Relaxed structures: Cu3Au(111) on La-ended La2SiO5(010) (X1 oxyorthosilicate structure)

The metal film is strained to fit the substrate, and the learned potential PET-MAD placed it. DFT then relaxed the substrate's upper half and the film's two nearest planes, with the rest of the film rigid.

The interface (20 Au, 60 Cu, 32 La, 80 O and 16 Si atoms), relaxed in r2SCAN+rVV10:
208
Lattice="2.9526 8.806 0 -14.0626 0 0 0 0 34.1168" pbc="T T F"
O -11.446 0.568 5.5
O -4.415 0.568 5.5
O -10.372 7.233 5.8
O -3.341 7.233 5.8
O -6.086 7.459 6.141
O 0.946 7.459 6.141
Si -9.649 8.622 6.276
Si -2.617 8.622 6.276
O -11.961 5.086 6.354
O -4.929 5.086 6.354
La -7.34 4.484 6.644
La -0.308 4.484 6.644
Si -11.773 6.706 6.583
Si -4.742 6.706 6.583
O -6.774 0.803 6.786
O 0.258 0.803 6.786
La -9.475 0.858 6.802
La -2.443 0.858 6.802
O -9.085 3.192 6.811
O -2.054 3.192 6.811
O -8.743 8.224 7.728
O -1.712 8.224 7.728
O -11.491 6.842 8.183
O -4.46 6.842 8.183
La -10.868 4.381 8.369
La -3.837 4.381 8.369
O -8.675 5.584 8.367
O -1.644 5.584 8.367
O -6.275 3.578 8.479
O 0.756 3.578 8.479
O -10.855 1.915 8.947
O -3.824 1.915 8.947
Si -8.63 7.104 8.93
Si -1.599 7.104 8.93
La -13.122 1.282 8.968
La -6.09 1.282 8.968
O -8.483 0.983 9.232
O -1.452 0.983 9.232
O -7.282 7.083 9.864
O -0.251 7.083 9.864
O -9.723 7.59 10.015
O -2.692 7.59 10.015
Si -9.661 1.766 10.079
Si -2.63 1.766 10.079
O -9.311 3.325 10.448
O -2.279 3.325 10.448
La -7.174 4.609 10.467
La -0.143 4.609 10.467
O -11.915 5.282 10.501
O -4.884 5.282 10.501
La -5.06 7.651 10.564
La 1.971 7.651 10.564
O -13.449 0.857 11.379
O -10.022 0.889 11.376
O -6.418 0.857 11.379
O -2.99 0.889 11.376
La -8.581 7.832 12.122
La -1.549 7.832 12.122
O -5.953 3.354 12.268
O 1.079 3.354 12.268
La -10.683 4.519 12.341
La -3.652 4.519 12.341
O -8.417 5.406 12.32
O -1.386 5.406 12.32
Si -13.168 1.774 12.667
Si -6.136 1.774 12.667
O -10.775 6.976 12.791
O -3.752 6.977 12.788
O 0.802 7.575 12.934
O -6.24 7.582 12.951
O -11.921 1.167 13.526
O -4.888 1.168 13.523
O -7.353 1.799 13.777
O -0.319 1.804 13.779
Si -5.004 7 13.851
Si 2.032 7.003 13.85
O -9.737 3.339 14.203
O -2.702 3.336 14.187
La -2.52 0.956 14.341
La -7.511 4.295 14.306
La -0.482 4.312 14.296
O -12.228 5.432 14.275
O -5.205 5.427 14.27
La -9.555 0.961 14.37
O -1.141 7.919 15.111
O -4.82 7.952 15.148
O 2.208 7.968 15.139
O -8.198 7.946 15.15
La -13.067 0.981 15.743
La -6.026 0.977 15.736
O -8.955 5.493 15.95
O -1.947 5.495 15.927
O -6.278 3.333 16.138
O 0.758 3.349 16.12
La -11.038 4.179 16.089
La -4.013 4.163 16.075
O -3.755 1.727 16.442
Si -8.566 7.003 16.404
Si -1.517 6.998 16.383
O -10.803 1.752 16.48
O -8.261 1.229 16.823
O -1.203 1.24 16.865
O -9.772 7.807 17.237
O -2.696 7.833 17.211
O -0.356 6.743 17.52
O -7.406 6.779 17.548
Si -9.613 1.7 17.637
Si -2.595 1.681 17.625
La -5.166 7.653 17.835
O -11.989 5.303 17.912
O -4.993 5.277 17.884
La 1.838 7.647 17.894
O -2.513 3.231 18.149
O -9.493 3.25 18.165
La -0.11 4.236 18.364
La -7.179 4.39 18.42
O -9.874 0.544 18.73
O -2.875 0.524 18.708
La -1.657 7.786 19.526
La -8.746 7.902 19.494
O -3.888 7.154 19.648
La -10.793 4.673 19.814
La -3.701 4.742 19.776
O -11.032 7.191 19.824
O -12.741 3.328 19.882
O -1.452 5.555 19.918
O -8.524 5.686 19.928
O -5.898 3.938 20.329
Cu -12.78 2.693 21.771
Cu -11.285 7.226 21.834
Cu -5.722 2.585 21.917
Cu -8.545 6.052 21.993
Au -3.175 1.711 22.095
Cu -6.137 5.115 22.06
Cu -1.626 6.058 22.15
Cu -7.707 0.81 22.235
Cu -10.122 1.593 22.233
Au -8.295 3.394 22.202
Au 0.905 5.324 22.21
Au -4.195 7.01 22.162
Au -12.191 0.065 22.285
Cu -0.618 0.988 22.25
Cu -1.163 3.438 22.262
Cu 0.224 7.903 22.279
Cu -6.693 7.954 22.285
Cu -2.143 8.738 22.347
Cu -3.783 4.252 22.54
Cu -10.591 4.787 22.639
Cu -9.768 7.02 24.09
Au -11.223 2.866 24.248
Cu 0.361 3.717 24.249
Cu -6.568 3.76 24.231
Au -7.189 6.361 24.248
Cu -13.212 1.168 24.337
Au -6.155 1.166 24.298
Cu -8.679 1.971 24.337
Cu -1.659 1.987 24.323
Cu -4.678 5.593 24.344
Cu -0.188 6.437 24.316
Cu -2.67 7.272 24.303
Au 1.902 8.149 24.265
Cu -5.172 8.155 24.33
Cu -10.684 0.207 24.383
Cu -3.593 0.259 24.358
Cu -4.121 2.787 24.391
Cu -9.045 4.533 24.429
Au -2.111 4.656 24.361
Cu -11.87 5.523 24.467
Au -9.128 0.54 26.427
Cu -2.097 0.54 26.427
Cu -11.645 1.421 26.427
Cu -4.614 1.42 26.427
Cu -7.131 2.301 26.427
Au -0.1 2.301 26.427
Cu -9.649 3.182 26.427
Cu -2.617 3.182 26.427
Cu -12.166 4.062 26.427
Au -5.135 4.062 26.427
Cu -7.652 4.943 26.427
Cu -0.621 4.943 26.427
Au -10.169 5.824 26.427
Cu -3.138 5.824 26.427
Cu -5.655 6.704 26.427
Cu 1.376 6.704 26.427
Cu -8.172 7.585 26.427
Au -1.141 7.585 26.427
Cu -10.69 8.465 26.427
Cu -3.658 8.465 26.427
Cu -7.624 0.833 28.572
Cu -0.592 0.833 28.572
Cu -10.141 1.714 28.572
Au -3.109 1.714 28.572
Cu -12.658 2.595 28.572
Cu -5.627 2.595 28.572
Au -8.144 3.475 28.572
Cu -1.113 3.475 28.572
Cu -10.661 4.356 28.572
Cu -3.63 4.356 28.572
Cu -6.147 5.236 28.572
Au 0.884 5.236 28.572
Cu -8.664 6.117 28.572
Cu -1.633 6.117 28.572
Cu -11.182 6.998 28.572
Au -4.15 6.998 28.572
Cu -6.668 7.878 28.572
Cu 0.364 7.878 28.572
Au -9.185 8.759 28.572
Cu -2.154 8.759 28.572

The substrate's slab alone (32 La, 80 O and 16 Si atoms), relaxed in r2SCAN+rVV10:
128
Lattice="2.9526 8.806 0 -14.0626 0 0 0 0 34.1168" pbc="T T F"
O -11.446 0.568 5.5
O -4.415 0.568 5.5
O -10.372 7.233 5.8
O -3.341 7.233 5.8
O -6.086 7.459 6.141
O 0.946 7.459 6.141
Si -9.649 8.622 6.276
Si -2.617 8.622 6.276
O -11.961 5.086 6.354
O -4.929 5.086 6.354
La -7.34 4.484 6.644
La -0.308 4.484 6.644
Si -11.773 6.706 6.583
Si -4.742 6.706 6.583
O -6.774 0.803 6.786
O 0.258 0.803 6.786
La -9.475 0.858 6.802
La -2.443 0.858 6.802
O -9.085 3.192 6.811
O -2.054 3.192 6.811
O -8.743 8.224 7.728
O -1.712 8.224 7.728
O -11.491 6.842 8.183
O -4.46 6.842 8.183
La -10.868 4.381 8.369
La -3.837 4.381 8.369
O -8.675 5.584 8.367
O -1.644 5.584 8.367
O -6.275 3.578 8.479
O 0.756 3.578 8.479
O -10.855 1.915 8.947
O -3.824 1.915 8.947
Si -8.63 7.104 8.93
Si -1.599 7.104 8.93
La -13.122 1.282 8.968
La -6.09 1.282 8.968
O -8.483 0.983 9.232
O -1.452 0.983 9.232
O -7.282 7.083 9.864
O -0.251 7.083 9.864
O -9.723 7.59 10.015
O -2.692 7.59 10.015
Si -9.661 1.766 10.079
Si -2.63 1.766 10.079
O -9.311 3.325 10.448
O -2.279 3.325 10.448
La -7.174 4.609 10.467
La -0.143 4.609 10.467
O -11.915 5.282 10.501
O -4.884 5.282 10.501
La -5.06 7.651 10.564
La 1.971 7.651 10.564
O -13.449 0.857 11.379
O -10.022 0.889 11.376
O -6.418 0.857 11.379
O -2.99 0.889 11.376
La -8.581 7.832 12.122
La -1.549 7.832 12.122
O -5.953 3.354 12.268
O 1.079 3.354 12.268
La -10.683 4.519 12.341
La -3.652 4.519 12.341
O -8.417 5.406 12.32
O -1.386 5.406 12.32
Si -13.168 1.774 12.667
Si -6.136 1.774 12.667
O -10.778 6.984 12.777
O -3.748 6.985 12.777
O -6.233 7.571 12.923
O 0.8 7.57 12.922
O -11.916 1.178 13.518
O -4.885 1.178 13.518
O -7.358 1.791 13.766
O -0.326 1.791 13.766
Si -5 7.005 13.839
Si 2.032 7.004 13.839
O -9.726 3.321 14.173
O -2.694 3.32 14.171
La -9.56 0.957 14.347
La -2.529 0.957 14.343
La -7.494 4.298 14.271
La -0.463 4.299 14.27
O -12.216 5.433 14.26
O -5.185 5.433 14.259
O -8.228 7.913 15.06
O -1.196 7.911 15.055
O -4.837 7.976 15.126
O 2.195 7.976 15.125
La -13.067 0.973 15.729
La -6.037 0.973 15.73
O -8.938 5.47 15.912
O -1.912 5.469 15.903
O -6.243 3.317 16.049
O 0.791 3.316 16.046
La -11.015 4.142 16.078
La -3.986 4.142 16.076
Si -8.55 6.989 16.341
Si -1.52 6.987 16.335
O -10.795 1.676 16.455
O -3.765 1.674 16.451
O -8.252 1.262 16.906
O -1.221 1.265 16.904
O -9.738 7.791 17.2
O -2.705 7.79 17.197
O -7.374 6.798 17.467
O -0.344 6.789 17.46
Si -9.661 1.665 17.67
Si -2.633 1.663 17.666
O -11.941 5.359 17.802
O -4.905 5.358 17.802
La -5.163 7.66 17.835
La 1.863 7.659 17.829
O -9.62 3.219 18.182
O -2.595 3.216 18.181
La -7.194 4.278 18.266
La -0.157 4.256 18.26
O -9.926 0.522 18.781
O -2.898 0.518 18.776
La -8.773 7.695 19.449
La -1.73 7.674 19.444
O -1.537 5.543 19.745
O -8.583 5.563 19.743
O -10.987 7.179 19.734
O -3.941 7.176 19.732
O -12.802 3.588 19.753
O -5.791 3.644 19.79
La -10.897 4.74 19.772
La -3.862 4.736 19.776

The substrate's slab alone (32 La, 80 O and 16 Si atoms), relaxed in r2SCAN+rVV10:
128
Lattice="2.9526 8.806 0 -14.0626 0 0 0 0 34.1168" pbc="T T F"
O -11.446 0.568 5.5
O -4.415 0.568 5.5
O -10.372 7.233 5.8
O -3.341 7.233 5.8
O -6.086 7.459 6.141
O 0.946 7.459 6.141
Si -9.649 8.622 6.276
Si -2.617 8.622 6.276
O -11.961 5.086 6.354
O -4.929 5.086 6.354
La -7.34 4.484 6.644
La -0.308 4.484 6.644
Si -11.773 6.706 6.583
Si -4.742 6.706 6.583
O -6.774 0.803 6.786
O 0.258 0.803 6.786
La -9.475 0.858 6.802
La -2.443 0.858 6.802
O -9.085 3.192 6.811
O -2.054 3.192 6.811
O -8.743 8.224 7.728
O -1.712 8.224 7.728
O -11.491 6.842 8.183
O -4.46 6.842 8.183
La -10.868 4.381 8.369
La -3.837 4.381 8.369
O -8.675 5.584 8.367
O -1.644 5.584 8.367
O -6.275 3.578 8.479
O 0.756 3.578 8.479
O -10.855 1.915 8.947
O -3.824 1.915 8.947
Si -8.63 7.104 8.93
Si -1.599 7.104 8.93
La -13.122 1.282 8.968
La -6.09 1.282 8.968
O -8.483 0.983 9.232
O -1.452 0.983 9.232
O -7.282 7.083 9.864
O -0.251 7.083 9.864
O -9.723 7.59 10.015
O -2.692 7.59 10.015
Si -9.661 1.766 10.079
Si -2.63 1.766 10.079
O -9.311 3.325 10.448
O -2.279 3.325 10.448
La -7.174 4.609 10.467
La -0.143 4.609 10.467
O -11.915 5.282 10.501
O -4.884 5.282 10.501
La -5.06 7.651 10.564
La 1.971 7.651 10.564
O -13.449 0.857 11.379
O -10.022 0.889 11.376
O -6.418 0.857 11.379
O -2.99 0.889 11.376
La -8.581 7.832 12.122
La -1.549 7.832 12.122
O -5.953 3.354 12.268
O 1.079 3.354 12.268
La -10.683 4.519 12.341
La -3.652 4.519 12.341
O -8.417 5.406 12.32
O -1.386 5.406 12.32
Si -13.168 1.774 12.667
Si -6.136 1.774 12.667
O -10.779 6.984 12.775
O -3.748 6.984 12.775
O -6.231 7.571 12.915
O 0.8 7.571 12.915
O -11.915 1.179 13.518
O -4.884 1.179 13.518
O -7.357 1.792 13.766
O -0.325 1.792 13.766
Si -5.001 7.005 13.836
Si 2.03 7.005 13.836
O -9.725 3.321 14.171
O -2.694 3.321 14.171
La -9.559 0.957 14.342
La -2.528 0.957 14.342
La -7.493 4.299 14.269
La -0.462 4.299 14.269
O -12.218 5.434 14.259
O -5.186 5.434 14.259
O -8.228 7.912 15.052
O -1.197 7.912 15.052
O -4.84 7.978 15.123
O 2.192 7.978 15.123
La -13.066 0.975 15.729
La -6.035 0.975 15.729
O -8.937 5.47 15.907
O -1.906 5.47 15.907
O -6.239 3.319 16.047
O 0.792 3.319 16.047
La -11.014 4.144 16.075
La -3.983 4.144 16.075
Si -8.547 6.99 16.335
Si -1.516 6.99 16.335
O -10.793 1.675 16.451
O -3.762 1.675 16.451
O -8.249 1.266 16.901
O -1.218 1.266 16.901
O -9.733 7.792 17.196
O -2.701 7.792 17.196
O -7.369 6.799 17.457
O -0.337 6.799 17.457
Si -9.66 1.666 17.665
Si -2.629 1.666 17.665
O -11.935 5.362 17.801
O -4.903 5.362 17.801
La -5.16 7.662 17.831
La 1.871 7.662 17.831
O -9.619 3.22 18.178
O -2.588 3.22 18.178
La -7.186 4.27 18.257
La -0.154 4.27 18.257
O -9.922 0.523 18.777
O -2.891 0.523 18.777
La -8.765 7.689 19.444
La -1.734 7.689 19.444
O -8.569 5.557 19.737
O -1.538 5.557 19.737
O -10.975 7.181 19.732
O -3.943 7.181 19.732
O -12.797 3.601 19.755
O -5.766 3.601 19.755
La -10.89 4.736 19.772
La -3.859 4.736 19.772

The strained film alone (20 Au and 60 Cu atoms), relaxed in r2SCAN+rVV10:
80
Lattice="2.9526 8.806 0 -14.0626 0 0 0 0 34.1168" pbc="T T F"
Au -2.949 1.09 22.036
Au -7.984 2.851 22.036
Au 1.044 4.612 22.036
Au -3.99 6.373 22.036
Au -9.025 8.135 22.036
Cu -7.528 0.196 22.142
Cu -0.41 0.277 22.14
Cu -9.931 1.031 22.14
Cu -12.563 1.957 22.142
Cu -5.444 2.038 22.14
Cu -0.903 2.792 22.14
Cu -3.534 3.719 22.142
Cu -10.479 3.799 22.14
Cu -5.937 4.553 22.14
Cu -8.569 5.48 22.142
Cu -1.451 5.56 22.14
Cu -10.972 6.315 22.14
Cu 0.459 7.241 22.142
Cu -6.485 7.322 22.14
Cu -1.944 8.076 22.14
Cu -12.963 0.49 24.214
Au -5.941 0.502 24.209
Cu -8.455 1.401 24.214
Cu -1.448 1.379 24.216
Au -10.975 2.263 24.209
Cu -3.935 2.251 24.214
Cu -6.482 3.14 24.216
Cu 0.574 3.162 24.214
Cu -8.97 4.012 24.214
Au -1.947 4.025 24.209
Cu -11.517 4.901 24.216
Cu -4.461 4.923 24.214
Au -6.982 5.786 24.209
Cu 0.059 5.773 24.214
Cu -9.496 6.684 24.214
Cu -2.489 6.663 24.216
Cu -4.976 7.534 24.214
Au 2.046 7.547 24.209
Cu -7.523 8.424 24.216
Cu -0.467 8.445 24.214
Cu -11.454 0.799 26.332
Cu -4.423 0.799 26.332
Cu -6.94 1.68 26.332
Au 0.091 1.68 26.333
Cu -9.458 2.56 26.332
Cu -2.426 2.56 26.332
Cu -11.975 3.441 26.332
Au -4.944 3.441 26.333
Cu -7.461 4.321 26.332
Cu -0.43 4.321 26.332
Au -9.978 5.202 26.333
Cu -2.947 5.202 26.332
Cu -5.464 6.083 26.332
Cu 1.567 6.083 26.332
Cu -7.981 6.963 26.332
Au -0.95 6.963 26.333
Cu -10.499 7.844 26.332
Cu -3.467 7.844 26.332
Au -5.985 8.725 26.333
Cu 1.047 8.725 26.332
Cu -7.433 0.212 28.478
Cu -0.401 0.212 28.478
Cu -9.95 1.093 28.478
Au -2.918 1.093 28.478
Cu -12.467 1.973 28.478
Cu -5.436 1.973 28.478
Au -7.953 2.854 28.478
Cu -0.922 2.854 28.478
Cu -10.47 3.734 28.478
Cu -3.439 3.734 28.478
Cu -5.956 4.615 28.478
Au 1.075 4.615 28.478
Cu -8.474 5.496 28.478
Cu -1.442 5.496 28.478
Cu -10.991 6.376 28.478
Au -3.959 6.376 28.478
Cu -6.477 7.257 28.478
Cu 0.555 7.257 28.478
Au -8.994 8.137 28.478
Cu -1.963 8.137 28.478
